Relaxed structures from a DFT study of C at the coincidence interface of Ir(111) with Al-terminated α-Al2O3(0001)

They can include metastable forms and reference structures, such as a clean host or a free molecule. Learned potentials proposed many of the starting structures, and made any amorphous part.

A periodic cell (Al32CIr71O48), relaxed in r2SCAN with the first 28 atoms held:
152
Lattice="8.1561 4.7089 0 -8.1561 4.7089 0 0 0 22.6307" pbc="T T T"
O 1.307 0.859 19.34
O 2.683 3.057 19.34
O -2.771 3.213 19.34
O 0.092 3.15 19.34
O 5.385 3.213 19.34
O -1.395 5.411 19.34
O 6.761 5.411 19.34
O -3.987 5.504 19.34
O 4.17 5.504 19.34
O 1.307 5.568 19.34
O 2.683 7.766 19.34
O 0.092 7.859 19.34
Al -1.358 2.355 19.855
Al -5.436 4.71 19.855
Al 2.72 4.71 19.855
Al -1.358 7.064 19.855
Ir 1.306 0.819 21.893
Ir 2.718 3.076 21.893
Ir -2.772 3.174 21.893
Ir 0.058 3.17 21.893
Ir 5.384 3.174 21.893
Ir -1.36 5.43 21.893
Ir 6.796 5.43 21.893
Ir -4.02 5.525 21.893
Ir 1.306 5.528 21.893
Ir 4.136 5.525 21.893
Ir 2.718 7.785 21.893
Ir 0.058 7.879 21.893
Ir -1.357 2.356 1.426
Ir -5.436 4.711 1.426
Ir 2.719 4.71 1.427
Ir -1.357 7.064 1.431
Ir 0.003 0.003 1.459
Ir -4.075 2.354 1.466
Ir 1.361 2.36 1.48
Ir 4.08 2.355 1.464
Ir -2.711 4.709 1.488
Ir 0.004 4.71 1.461
Ir 5.433 4.71 1.487
Ir 1.361 7.066 1.488
Ir 0.005 1.576 3.65
Ir 2.72 1.573 3.648
Ir -6.793 3.929 3.649
Ir -4.08 3.927 3.646
Ir -2.721 6.287 3.65
Ir -1.346 8.637 3.642
Ir -2.71 1.578 3.651
Ir -1.349 3.925 3.654
Ir 1.364 3.927 3.653
Ir 4.076 3.925 3.653
Ir -0.001 6.278 3.655
Ir 2.729 6.278 3.654
Ir -1.352 0.818 5.873
Ir 1.365 0.813 5.862
Ir -2.714 3.148 5.889
Ir 0.029 3.139 5.914
Ir 2.704 3.136 5.907
Ir 5.447 3.15 5.886
Ir -4.077 5.526 5.872
Ir -1.353 5.492 5.888
Ir 1.362 5.478 5.9
Ir 4.083 5.496 5.891
Ir 0.009 7.84 5.89
Ir 2.72 7.84 5.89
Ir -5.392 4.72 7.996
Ir 8.104 4.71 8.01
Ir -4.069 2.352 8.121
Ir -1.324 2.37 8.056
Ir 4.061 2.378 8.069
Ir -2.727 4.714 8.061
Ir 0.026 4.663 8.106
Ir 2.708 4.672 8.055
Ir 5.453 4.717 8.072
Ir -1.353 7.047 8.079
Ir 1.364 7.058 8.097
C -6.822 5.426 9.227
Ir 2.775 1.667 10.226
Ir -1.362 3.928 10.249
Ir 1.381 3.918 10.206
Ir 4.066 3.973 10.249
Ir -2.664 1.543 10.286
Ir -0.019 1.661 10.311
Ir 6.71 3.881 10.296
Ir -4.028 3.952 10.289
Ir -2.677 6.241 10.278
Ir 0.006 6.349 10.295
Ir 2.695 6.255 10.276
Ir 1.409 8.558 10.433
Al -4.074 2.352 12.346
Al 0.029 4.684 12.334
Al -0.025 0.031 12.364
Al 4.059 2.362 12.375
O 6.698 3.909 12.835
O -4.044 4.011 12.843
O -2.672 6.208 12.845
O 5.502 6.209 12.847
O 0.039 6.352 12.828
O 1.411 8.568 12.821
O 2.628 1.573 12.917
O 0.042 1.669 12.884
O 1.415 3.843 12.905
O -1.439 3.927 12.866
O 4.118 4.013 12.873
O 2.632 6.268 12.86
Al -1.358 7.057 13.742
Al -1.36 2.367 13.767
Al -5.434 4.713 13.761
Al 2.72 4.709 13.77
Al 1.365 2.361 14.05
Al -2.716 4.712 14.013
Al 5.435 4.71 14.023
Al 1.36 7.054 14.015
O -1.368 0.891 15.002
O -2.624 3.093 15.001
O -0.095 3.077 15.028
O -5.447 3.248 14.992
O 2.716 3.256 15.034
O -6.702 5.435 15.014
O -4.162 5.427 15.013
O 3.99 5.439 15.009
O 1.458 5.453 15.012
O -1.362 5.607 14.999
O -2.616 7.797 15.001
O -0.088 7.792 14.982
Al -4.079 2.358 15.854
Al 0.001 4.713 15.857
Al -4.073 7.062 15.859
Al -0.003 9.415 15.856
Al -1.357 2.357 16.344
Al -5.439 4.71 16.341
Al 2.722 4.708 16.347
Al -1.36 7.062 16.332
O 0.006 1.459 17.197
O 2.811 1.629 17.198
O -4.074 3.814 17.193
O 4.09 3.817 17.2
O -1.271 3.987 17.197
O 1.262 3.976 17.2
O 6.891 3.982 17.189
O 0.005 6.173 17.192
O -2.814 6.329 17.194
O 2.811 6.34 17.195
O 5.342 6.329 17.195
O 1.262 8.678 17.194
Al 1.36 2.355 18.174
Al -2.719 4.71 18.173
Al 5.44 4.71 18.173
Al 1.36 7.063 18.173
Al 0.002 0 18.437
Al -4.077 2.355 18.436
Al 4.079 2.355 18.438
Al 0.001 4.71 18.437

A periodic cell (Al32CIr71O48), relaxed in r2SCAN with the first 28 atoms held:
152
Lattice="8.1561 4.7089 0 -8.1561 4.7089 0 0 0 22.6307" pbc="T T T"
O 1.307 0.859 19.34
O 2.683 3.057 19.34
O -2.771 3.213 19.34
O 0.092 3.15 19.34
O 5.385 3.213 19.34
O -1.395 5.411 19.34
O 6.761 5.411 19.34
O -3.987 5.504 19.34
O 4.17 5.504 19.34
O 1.307 5.568 19.34
O 2.683 7.766 19.34
O 0.092 7.859 19.34
Al -1.358 2.355 19.855
Al -5.436 4.71 19.855
Al 2.72 4.71 19.855
Al -1.358 7.064 19.855
Ir 1.306 0.819 21.893
Ir 2.718 3.076 21.893
Ir -2.772 3.174 21.893
Ir 0.058 3.17 21.893
Ir 5.384 3.174 21.893
Ir -1.36 5.43 21.893
Ir 6.796 5.43 21.893
Ir -4.02 5.525 21.893
Ir 1.306 5.528 21.893
Ir 4.136 5.525 21.893
Ir 2.718 7.785 21.893
Ir 0.058 7.879 21.893
Ir -1.363 2.357 1.43
Ir -5.435 4.709 1.432
Ir 2.715 4.709 1.44
Ir -1.365 7.064 1.438
Ir 1.367 2.361 1.478
Ir 4.075 2.353 1.476
Ir -2.721 4.712 1.483
Ir 0.002 4.711 1.469
Ir 5.43 4.707 1.487
Ir 1.361 7.062 1.483
Ir 4.076 7.06 1.474
Ir 0 9.414 1.463
Ir 0 1.574 3.624
Ir -1.367 3.925 3.649
Ir 1.356 8.629 3.647
Ir -2.713 1.579 3.659
Ir 2.714 1.568 3.668
Ir -4.081 3.925 3.659
Ir 1.357 3.922 3.67
Ir 4.075 3.926 3.66
Ir -2.721 6.284 3.657
Ir -0.003 6.279 3.656
Ir 2.72 6.276 3.66
Ir -1.347 8.635 3.655
Ir -2.75 3.165 5.895
Ir 0.031 3.223 5.882
Ir 2.744 3.155 5.913
Ir -6.71 5.48 5.88
Ir -4.07 5.52 5.927
Ir -1.364 5.493 5.908
Ir 1.379 5.492 5.926
Ir 4.077 5.506 5.912
Ir 6.744 5.462 5.862
Ir -2.711 7.845 5.913
Ir 0.003 7.814 5.895
Ir 2.712 7.847 5.909
C 0.037 1.585 7.019
Ir 4.031 2.358 8.124
Ir -5.417 4.719 8.116
Ir -2.721 4.709 8.104
Ir 0.016 4.717 8.149
Ir 2.697 4.679 8.087
Ir 5.408 4.694 8.113
Ir -1.373 7.055 8.101
Ir 1.352 7.068 8.105
Ir 4.062 7.058 8.132
Ir -1.371 2.399 8.164
Ir -8.116 4.689 8.203
Ir 2.657 1.593 10.204
Ir 1.384 3.862 10.199
Ir -2.658 1.536 10.318
Ir 0.042 1.614 10.276
Ir -6.726 3.924 10.326
Ir -1.379 3.889 10.328
Ir 6.729 3.893 10.317
Ir -4.068 3.999 10.316
Ir 4.049 3.966 10.29
Ir -2.648 6.237 10.319
Ir 2.663 6.246 10.302
Ir 0.011 6.36 10.324
Al 0.009 0.047 12.339
Al 4.025 2.339 12.321
Al 0.059 4.681 12.328
Al 4.068 7.059 12.336
O -1.435 3.922 12.819
O 6.714 3.917 12.803
O -4.045 4.012 12.826
O 4.113 3.997 12.843
O -2.678 6.212 12.804
O 5.501 6.207 12.819
O 2.623 6.256 12.845
O 0.038 6.355 12.806
O 1.414 8.562 12.829
O 2.616 1.568 12.92
O 0.053 1.664 12.914
O 1.419 3.833 12.925
Al -1.361 7.062 13.717
Al -1.357 2.364 13.754
Al -5.44 4.71 13.76
Al 2.726 4.701 13.768
Al -2.718 4.714 13.995
Al 5.439 4.706 14
Al 1.359 7.06 14.006
Al 1.364 2.355 14.062
O -1.375 0.889 14.994
O -2.625 3.094 14.977
O -0.103 3.083 15.027
O -5.442 3.244 14.987
O 2.721 3.256 15.036
O -6.696 5.433 15.027
O -4.157 5.426 15
O 3.996 5.437 14.989
O 1.459 5.456 15.007
O -1.362 5.605 14.971
O -2.617 7.795 14.977
O -0.094 7.79 14.973
Al -4.076 2.355 15.846
Al 0 4.717 15.851
Al 8.149 4.705 15.851
Al -4.069 7.059 15.851
Al -1.355 2.358 16.338
Al -5.44 4.709 16.341
Al 2.722 4.706 16.345
Al -1.358 7.064 16.32
O 0.005 1.459 17.194
O 2.814 1.628 17.197
O -4.071 3.814 17.188
O 4.094 3.818 17.194
O -1.273 3.99 17.191
O 1.261 3.976 17.198
O 6.889 3.982 17.183
O 0.003 6.172 17.184
O -2.812 6.33 17.183
O 2.813 6.338 17.19
O 5.342 6.331 17.187
O 1.261 8.675 17.192
Al 1.36 2.355 18.174
Al -2.719 4.71 18.172
Al 5.441 4.71 18.172
Al 1.36 7.063 18.172
Al -4.077 2.355 18.434
Al 4.08 2.356 18.435
Al -8.154 4.709 18.435
Al 0 4.709 18.435

A periodic cell (Al32CIr72O48), relaxed in r2SCAN with the first 28 atoms held:
153
Lattice="8.1561 4.7089 0 -8.1561 4.7089 0 0 0 22.6307" pbc="T T T"
O 1.307 0.859 19.34
O 2.683 3.057 19.34
O -2.771 3.213 19.34
O 0.092 3.15 19.34
O 5.385 3.213 19.34
O -1.395 5.411 19.34
O 6.761 5.411 19.34
O -3.987 5.504 19.34
O 4.17 5.504 19.34
O 1.307 5.568 19.34
O 2.683 7.766 19.34
O 0.092 7.859 19.34
Al -1.358 2.355 19.855
Al -5.436 4.71 19.855
Al 2.72 4.71 19.855
Al -1.358 7.064 19.855
Ir 1.306 0.819 21.893
Ir 2.718 3.076 21.893
Ir -2.772 3.174 21.893
Ir 0.058 3.17 21.893
Ir 5.384 3.174 21.893
Ir -1.36 5.43 21.893
Ir 6.796 5.43 21.893
Ir -4.02 5.525 21.893
Ir 1.306 5.528 21.893
Ir 4.136 5.525 21.893
Ir 2.718 7.785 21.893
Ir 0.058 7.879 21.893
Ir -1.359 2.354 1.424
Ir -5.437 4.709 1.424
Ir 2.719 4.709 1.422
Ir -1.359 7.063 1.424
Ir 0.001 0 1.454
Ir -4.077 2.354 1.457
Ir 1.36 2.355 1.462
Ir 4.079 2.355 1.456
Ir -2.718 4.709 1.459
Ir 0.001 4.709 1.457
Ir 5.437 4.709 1.462
Ir 1.36 7.064 1.462
Ir -2.717 1.571 3.63
Ir 0.001 1.569 3.63
Ir -6.797 3.926 3.629
Ir -4.079 3.927 3.628
Ir -1.359 3.921 3.628
Ir 1.362 3.923 3.628
Ir 4.079 3.927 3.628
Ir -5.436 6.278 3.63
Ir -2.715 6.279 3.627
Ir 0.001 6.279 3.63
Ir 2.718 6.278 3.628
Ir -1.356 8.633 3.63
Ir -1.365 0.79 5.846
Ir 1.37 0.79 5.846
Ir 0.002 7.84 5.846
Ir -5.43 3.136 5.857
Ir -2.724 3.147 5.855
Ir 0.002 3.147 5.857
Ir 2.728 3.146 5.854
Ir 5.433 3.137 5.857
Ir -4.067 5.498 5.854
Ir -1.36 5.486 5.854
Ir 1.364 5.485 5.855
Ir 4.071 5.497 5.855
Ir 0.003 0.001 8.009
Ir -1.37 2.362 8.014
Ir 1.374 2.362 8.015
Ir -5.423 4.717 8.015
Ir -2.717 4.71 8.043
Ir 2.721 4.709 8.049
Ir 5.429 4.718 8.015
Ir -1.356 7.05 8.015
Ir 1.361 7.05 8.014
Ir -4.076 2.356 8.079
Ir 4.08 2.355 8.079
Ir 0.003 4.71 8.079
Ir 0.001 1.753 10.14
Ir -6.637 3.833 10.14
Ir -1.514 8.543 10.14
Ir -2.704 1.561 10.237
Ir 2.705 1.564 10.238
Ir 0.003 6.294 10.237
Ir -1.415 3.932 10.279
Ir 1.418 3.926 10.284
Ir -4.043 3.971 10.281
Ir 4.052 3.973 10.284
Ir -2.693 6.228 10.28
Ir 2.694 6.229 10.282
C 0.003 0.001 10.857
Al 4.064 2.348 12.361
Al 0.002 4.726 12.361
Al 4.093 7.054 12.361
Al 0.001 0 12.76
O 2.622 1.551 12.879
O -1.445 3.925 12.869
O 1.412 3.86 12.864
O -4.033 3.999 12.868
O 4.109 4.002 12.865
O -2.674 6.204 12.869
O 5.504 6.203 12.88
O 2.638 6.266 12.865
O 0.034 6.373 12.88
O 0.05 1.69 12.988
O 6.669 3.907 12.988
O 1.44 8.531 12.988
Al -1.366 2.377 13.794
Al -5.414 4.705 13.794
Al 2.72 4.709 13.761
Al -1.373 7.046 13.794
Al -2.717 4.709 14.029
Al 1.36 2.37 14.065
Al 5.426 4.701 14.065
Al 1.374 7.057 14.065
O -2.619 3.097 15.024
O 2.713 3.252 15.022
O -4.163 5.43 15.023
O 1.462 5.444 15.022
O 3.985 5.432 15.022
O -1.371 5.601 15.024
O -1.367 0.896 15.052
O -0.094 3.101 15.055
O -5.422 3.241 15.055
O -6.695 5.447 15.052
O -2.637 7.786 15.055
O -0.09 7.786 15.052
Al 0.001 0.001 15.906
Al -4.065 2.351 15.874
Al -0.001 4.721 15.874
Al -4.086 7.056 15.874
Al -1.349 2.362 16.36
Al -5.434 4.698 16.36
Al 2.72 4.71 16.351
Al -1.369 7.068 16.36
O 0.008 1.462 17.218
O 2.812 1.627 17.205
O -4.066 3.816 17.214
O 4.081 3.817 17.209
O -1.27 3.988 17.214
O 1.266 3.977 17.209
O 6.888 3.984 17.218
O 0.005 6.171 17.206
O -2.817 6.324 17.214
O 2.812 6.335 17.209
O 5.343 6.33 17.205
O 1.264 8.682 17.218
Al 1.362 2.357 18.176
Al -2.718 4.709 18.179
Al 5.436 4.71 18.176
Al 1.361 7.062 18.176
Al -4.077 2.356 18.442
Al 4.08 2.355 18.442
Al 0.001 4.709 18.442
Al 0.001 0.001 18.454

A periodic cell (Al32CIr71O48), relaxed in r2SCAN with the first 28 atoms held:
152
Lattice="8.1561 4.7089 0 -8.1561 4.7089 0 0 0 22.6307" pbc="T T T"
O 1.307 0.859 19.34
O 2.683 3.057 19.34
O -2.771 3.213 19.34
O 0.092 3.15 19.34
O 5.385 3.213 19.34
O -1.395 5.411 19.34
O 6.761 5.411 19.34
O -3.987 5.504 19.34
O 4.17 5.504 19.34
O 1.307 5.568 19.34
O 2.683 7.766 19.34
O 0.092 7.859 19.34
Al -1.358 2.355 19.855
Al -5.436 4.71 19.855
Al 2.72 4.71 19.855
Al -1.358 7.064 19.855
Ir 1.306 0.819 21.893
Ir 2.718 3.076 21.893
Ir -2.772 3.174 21.893
Ir 0.058 3.17 21.893
Ir 5.384 3.174 21.893
Ir -1.36 5.43 21.893
Ir 6.796 5.43 21.893
Ir -4.02 5.525 21.893
Ir 1.306 5.528 21.893
Ir 4.136 5.525 21.893
Ir 2.718 7.785 21.893
Ir 0.058 7.879 21.893
Ir -1.355 2.357 1.442
Ir -5.436 4.716 1.44
Ir 2.722 4.712 1.444
Ir -1.352 7.067 1.441
Ir 0 0.004 1.478
Ir -4.076 2.355 1.474
Ir 1.364 2.361 1.486
Ir -2.712 4.713 1.488
Ir 0.007 4.71 1.473
Ir 5.44 4.712 1.485
Ir -4.073 7.064 1.474
Ir 1.364 7.065 1.483
Ir -2.716 1.577 3.664
Ir 0.007 1.579 3.666
Ir 2.727 1.577 3.668
Ir -6.793 3.93 3.656
Ir -4.076 3.932 3.655
Ir -1.351 3.929 3.665
Ir 1.367 3.936 3.675
Ir 4.078 3.927 3.666
Ir 6.797 3.926 3.673
Ir -2.704 6.287 3.666
Ir 0.007 6.285 3.667
Ir 2.724 6.29 3.676
Ir -1.34 0.8 5.908
Ir 1.371 0.794 5.9
Ir -5.424 3.138 5.894
Ir -2.714 3.147 5.907
Ir 0.007 3.145 5.902
Ir 2.726 3.139 5.932
Ir 5.458 3.151 5.892
Ir -4.06 5.504 5.896
Ir -1.341 5.5 5.916
Ir 1.373 5.494 5.924
Ir 4.089 5.492 5.917
Ir 0.022 7.848 5.914
Ir -1.363 2.375 8.078
Ir -8.14 4.699 8.096
Ir -5.407 4.708 8.05
Ir -2.698 4.736 8.101
Ir 0.028 4.701 8.138
Ir 2.731 4.7 8.144
Ir 5.468 4.707 8.081
Ir -4.03 7.063 8.124
Ir -1.333 7.072 8.119
Ir 1.387 7.067 8.123
Ir 4.077 7.06 8.123
Ir 1.45 2.308 8.184
C 1.741 1.583 10.091
Ir -0.161 1.65 10.347
Ir -1.417 3.912 10.294
Ir 6.736 3.919 10.296
Ir -4.042 3.967 10.274
Ir 4.126 4.013 10.303
Ir -6.638 4.163 10.308
Ir -2.668 6.253 10.305
Ir 2.621 6.258 10.34
Ir 5.376 6.29 10.296
Ir 0.027 6.427 10.341
Ir 1.56 3.675 10.411
Al 3.993 2.318 12.239
Al -0.01 4.702 12.288
Al -4.079 2.365 12.355
Al -0.008 9.412 12.361
O 1.421 3.842 12.776
O -1.453 3.916 12.84
O 6.691 3.916 12.837
O -4.051 4.021 12.835
O 4.103 3.983 12.804
O -2.697 6.214 12.786
O 2.612 6.263 12.804
O 0.021 6.372 12.78
O 1.417 8.568 12.848
O 0.023 1.649 12.86
O 2.615 1.568 12.911
O 5.476 6.205 12.872
Al 2.717 4.699 13.724
Al -1.387 7.058 13.717
Al -1.367 2.357 13.759
Al -5.441 4.723 13.76
Al 1.365 2.338 14.019
Al -2.731 4.713 13.997
Al 5.426 4.701 14.002
Al 1.351 7.068 13.997
O -1.373 0.89 15.001
O -2.624 3.095 14.995
O -0.089 3.082 14.987
O -5.446 3.238 14.984
O 2.701 3.262 14.994
O -6.707 5.436 15.018
O -4.165 5.423 15.009
O 1.44 5.441 14.954
O 3.974 5.433 14.976
O -1.371 5.605 14.963
O -2.633 7.792 14.979
O -0.102 7.784 14.973
Al 4.07 2.352 15.841
Al -0.007 4.711 15.838
Al 4.075 7.062 15.846
Al -0.008 9.411 15.851
Al -1.361 2.352 16.337
Al -5.441 4.707 16.339
Al 2.716 4.705 16.324
Al -1.366 7.063 16.32
O 0.003 1.461 17.193
O 2.808 1.631 17.188
O -4.076 3.811 17.19
O 4.084 3.816 17.182
O -1.271 3.986 17.182
O 1.259 3.976 17.182
O 6.886 3.98 17.183
O 0.003 6.169 17.174
O -2.815 6.327 17.184
O 2.805 6.334 17.18
O 5.335 6.325 17.185
O 1.258 8.676 17.189
Al 1.359 2.356 18.172
Al -2.72 4.71 18.171
Al 5.437 4.708 18.171
Al 1.358 7.062 18.171
Al 0.001 0 18.436
Al -4.078 2.354 18.434
Al 4.079 2.355 18.432
Al 0 4.71 18.431

A periodic cell (Al32Ir72O48), relaxed in r2SCAN with the first 28 atoms held:
152
Lattice="8.1561 4.7089 0 -8.1561 4.7089 0 0 0 22.6307" pbc="T T T"
O 1.307 0.859 19.34
O 2.683 3.057 19.34
O -2.771 3.213 19.34
O 0.092 3.15 19.34
O 5.385 3.213 19.34
O -1.395 5.411 19.34
O 6.761 5.411 19.34
O -3.987 5.504 19.34
O 4.17 5.504 19.34
O 1.307 5.568 19.34
O 2.683 7.766 19.34
O 0.092 7.859 19.34
Al -1.358 2.355 19.855
Al -5.436 4.71 19.855
Al 2.72 4.71 19.855
Al -1.358 7.064 19.855
Ir 1.306 0.819 21.893
Ir 2.718 3.076 21.893
Ir -2.772 3.174 21.893
Ir 0.058 3.17 21.893
Ir 5.384 3.174 21.893
Ir -1.36 5.43 21.893
Ir 6.796 5.43 21.893
Ir -4.02 5.525 21.893
Ir 1.306 5.528 21.893
Ir 4.136 5.525 21.893
Ir 2.718 7.785 21.893
Ir 0.058 7.879 21.893
Ir -1.359 2.354 1.439
Ir -5.438 4.708 1.439
Ir 2.719 4.708 1.439
Ir -1.359 7.063 1.439
Ir 0 0 1.474
Ir -4.078 2.354 1.474
Ir 1.359 2.355 1.478
Ir 4.078 2.354 1.474
Ir -2.719 4.709 1.478
Ir 0 4.709 1.474
Ir 5.437 4.709 1.477
Ir 1.359 7.064 1.478
Ir -2.717 1.57 3.66
Ir 0 1.571 3.66
Ir -6.795 3.925 3.66
Ir -4.078 3.925 3.66
Ir -1.358 3.924 3.66
Ir 1.361 3.925 3.66
Ir 4.078 3.925 3.66
Ir -5.436 6.278 3.66
Ir -2.717 6.279 3.66
Ir 0 6.28 3.66
Ir 2.72 6.278 3.66
Ir -1.358 8.633 3.66
Ir -1.357 0.785 5.901
Ir 1.361 0.786 5.901
Ir -5.435 3.139 5.9
Ir -2.717 3.14 5.901
Ir 0.001 3.141 5.901
Ir 2.721 3.14 5.9
Ir 5.439 3.14 5.902
Ir -4.076 5.496 5.901
Ir -1.357 5.494 5.901
Ir 1.361 5.495 5.901
Ir 4.079 5.496 5.901
Ir 0.001 7.85 5.901
Ir 0.004 0.002 8.122
Ir -4.075 2.357 8.122
Ir -1.357 2.356 8.086
Ir 1.362 2.356 8.082
Ir 4.081 2.356 8.122
Ir -5.435 4.71 8.085
Ir -2.716 4.711 8.083
Ir 0.003 4.711 8.122
Ir 2.722 4.71 8.086
Ir 5.441 4.71 8.084
Ir -1.357 7.065 8.088
Ir 1.362 7.065 8.083
Ir -2.663 1.539 10.299
Ir 2.665 1.541 10.297
Ir 0.004 1.633 10.299
Ir -6.741 3.893 10.299
Ir -1.413 3.896 10.297
Ir 1.414 3.893 10.299
Ir 6.743 3.895 10.298
Ir -4.074 3.987 10.298
Ir 4.082 3.988 10.299
Ir -2.664 6.247 10.299
Ir 2.666 6.249 10.297
Ir 0.005 6.342 10.299
Al 0.003 0.001 12.335
Al -4.076 2.356 12.335
Al 4.08 2.356 12.335
Al 0.002 4.71 12.335
O 2.63 1.561 12.846
O 0.039 1.656 12.844
O -1.448 3.915 12.845
O 1.417 3.852 12.844
O 6.709 3.916 12.846
O -4.039 4.01 12.844
O 4.117 4.01 12.845
O -2.662 6.206 12.843
O 5.494 6.207 12.845
O 2.63 6.27 12.845
O 0.039 6.364 12.844
O 1.417 8.561 12.845
Al -1.357 2.356 13.751
Al -5.435 4.71 13.751
Al 2.721 4.71 13.751
Al -1.357 7.065 13.75
Al 1.362 2.356 14.013
Al -2.716 4.71 14.013
Al 5.44 4.71 14.014
Al 1.362 7.065 14.013
O -1.363 0.895 14.996
O -2.619 3.092 14.996
O -0.088 3.081 14.995
O -5.441 3.249 14.996
O 2.715 3.249 14.996
O -6.697 5.446 14.996
O -4.166 5.436 14.996
O 1.459 5.446 14.996
O 3.989 5.436 14.996
O -1.363 5.604 14.995
O -2.619 7.8 14.996
O -0.089 7.79 14.996
Al 0.003 0.001 15.851
Al -4.076 2.356 15.851
Al 4.08 2.356 15.851
Al 0.002 4.71 15.851
Al -1.358 2.355 16.336
Al -5.435 4.71 16.336
Al 2.721 4.71 16.336
Al -1.357 7.064 16.336
O 0.008 1.462 17.189
O 2.811 1.631 17.189
O -4.07 3.816 17.189
O 4.086 3.816 17.189
O -1.267 3.985 17.189
O 1.264 3.974 17.189
O 6.889 3.985 17.189
O 0.008 6.17 17.189
O -2.814 6.328 17.189
O 2.811 6.34 17.189
O 5.341 6.328 17.189
O 1.264 8.683 17.189
Al 1.361 2.355 18.173
Al -2.717 4.71 18.173
Al 5.439 4.71 18.173
Al 1.361 7.064 18.173
Al 0.002 0.001 18.436
Al -4.077 2.355 18.436
Al 4.079 2.355 18.436
Al 0.001 4.71 18.436

A slab (Al32CIr72O48), relaxed in r2SCAN with the first 28 atoms held:
153
Lattice="8.1561 4.7089 0 -8.1561 4.7089 0 0 0 33.25" pbc="T T F"
O 1.308 0.858 13.185
O 0.092 3.149 13.185
O 2.684 3.057 13.185
O -2.77 3.213 13.185
O 5.386 3.213 13.185
O -1.394 5.411 13.185
O 6.762 5.411 13.185
O -3.986 5.504 13.185
O 4.17 5.504 13.185
O 1.308 5.567 13.185
O 2.684 7.766 13.185
O 0.092 7.858 13.185
Al -1.357 2.355 13.699
Al -5.436 4.709 13.699
Al 2.721 4.709 13.699
Al -1.357 7.064 13.699
Ir 1.307 0.819 15.738
Ir 2.719 3.075 15.738
Ir -2.771 3.173 15.738
Ir 0.058 3.17 15.738
Ir 5.385 3.173 15.738
Ir -1.359 5.43 15.738
Ir 6.797 5.43 15.738
Ir -4.02 5.525 15.738
Ir 1.307 5.528 15.738
Ir 4.136 5.525 15.738
Ir 2.719 7.784 15.738
Ir 0.058 7.879 15.738
Al 0.002 0 6.497
Al -4.076 2.355 6.497
Al 4.08 2.355 6.497
Al 0.002 4.709 6.497
O 2.613 1.553 6.673
O 0.041 1.671 6.673
O 1.429 3.84 6.673
O -1.465 3.908 6.673
O 6.691 3.908 6.673
O -4.037 4.026 6.673
O 4.12 4.026 6.673
O -2.649 6.194 6.673
O 5.508 6.194 6.673
O 2.613 6.262 6.673
O 0.041 6.38 6.673
O 1.429 8.549 6.673
Al -1.357 2.355 7.566
Al -5.435 4.709 7.566
Al 2.721 4.709 7.566
Al -1.357 7.064 7.566
Al 1.361 2.355 7.829
Al -2.717 4.709 7.829
Al 5.439 4.709 7.829
Al 1.361 7.064 7.829
O -1.354 0.888 8.834
O -2.629 3.085 8.834
O -0.089 3.091 8.834
O -5.432 3.243 8.834
O 2.724 3.243 8.834
O -6.707 5.44 8.834
O -4.167 5.445 8.834
O 1.449 5.44 8.834
O 3.989 5.445 8.834
O -1.354 5.597 8.834
O -2.629 7.794 8.834
O -0.089 7.8 8.834
Al 0.002 0 9.714
Al -4.076 2.355 9.715
Al 4.08 2.355 9.715
Al 0.002 4.709 9.715
Al -1.357 2.355 10.163
Al -5.435 4.709 10.163
Al 2.721 4.709 10.163
Al -1.357 7.064 10.163
O 0.006 1.463 11.034
O 2.811 1.628 11.034
O -4.072 3.817 11.034
O 4.085 3.817 11.034
O -1.267 3.982 11.034
O 1.266 3.974 11.034
O 6.889 3.982 11.034
O 0.007 6.171 11.034
O -2.812 6.329 11.034
O 2.812 6.337 11.034
O 5.344 6.329 11.034
O 1.266 8.683 11.034
Al 1.361 2.355 12.015
Al -2.717 4.709 12.015
Al 5.439 4.71 12.015
Al 1.361 7.064 12.015
Al 0.002 0 12.284
Al -4.076 2.355 12.284
Al 4.08 2.355 12.284
Al 0.002 4.709 12.284
Ir -1.358 2.354 17.905
Ir -8.152 4.708 17.95
Ir -5.436 4.708 17.912
Ir 2.719 4.708 17.912
Ir -1.358 7.064 17.912
Ir 1.363 2.354 17.958
Ir -2.717 4.712 17.957
Ir 0.002 4.711 17.95
Ir 5.436 4.708 17.958
Ir -4.076 7.063 17.95
Ir 1.361 7.064 17.958
Ir 4.078 7.062 17.95
Ir -2.714 1.572 20.134
Ir -0.002 1.572 20.134
Ir -6.793 3.925 20.137
Ir -4.073 3.923 20.137
Ir -1.356 3.92 20.134
Ir 1.358 3.923 20.135
Ir 4.078 3.924 20.138
Ir 6.8 3.928 20.137
Ir -5.434 6.277 20.138
Ir -2.716 6.281 20.137
Ir 0 6.28 20.138
Ir 2.721 6.277 20.138
Ir -2.722 3.143 22.37
Ir 0.009 3.144 22.37
Ir 2.727 3.14 22.371
Ir -6.793 5.494 22.376
Ir -4.077 5.499 22.372
Ir -1.357 5.496 22.376
Ir 1.365 5.499 22.371
Ir 4.08 5.494 22.376
Ir 6.799 5.487 22.37
Ir -2.719 7.845 22.372
Ir 0.006 7.845 22.372
Ir 2.717 7.848 22.372
Ir -1.357 2.355 24.538
Ir -0.009 0.011 24.588
Ir -4.06 2.362 24.589
Ir 1.347 2.362 24.59
Ir -5.441 4.713 24.567
Ir -2.713 4.694 24.589
Ir 0.001 4.694 24.589
Ir 2.728 4.713 24.565
Ir 5.454 4.719 24.591
Ir -4.076 7.063 24.582
Ir -1.356 7.057 24.567
Ir 1.361 7.064 24.583
Ir -4.127 3.954 26.742
Ir 1.412 3.954 26.741
Ir -1.357 8.574 26.742
Ir 0.073 1.528 26.822
Ir 4.074 3.916 26.759
Ir -1.358 4.007 26.822
Ir 5.37 6.239 26.82
Ir -5.424 6.279 26.759
Ir -2.722 6.289 26.759
Ir 0.008 6.288 26.759
Ir 2.711 6.277 26.759
Ir 1.367 8.624 26.759
C -1.356 2.356 27.821
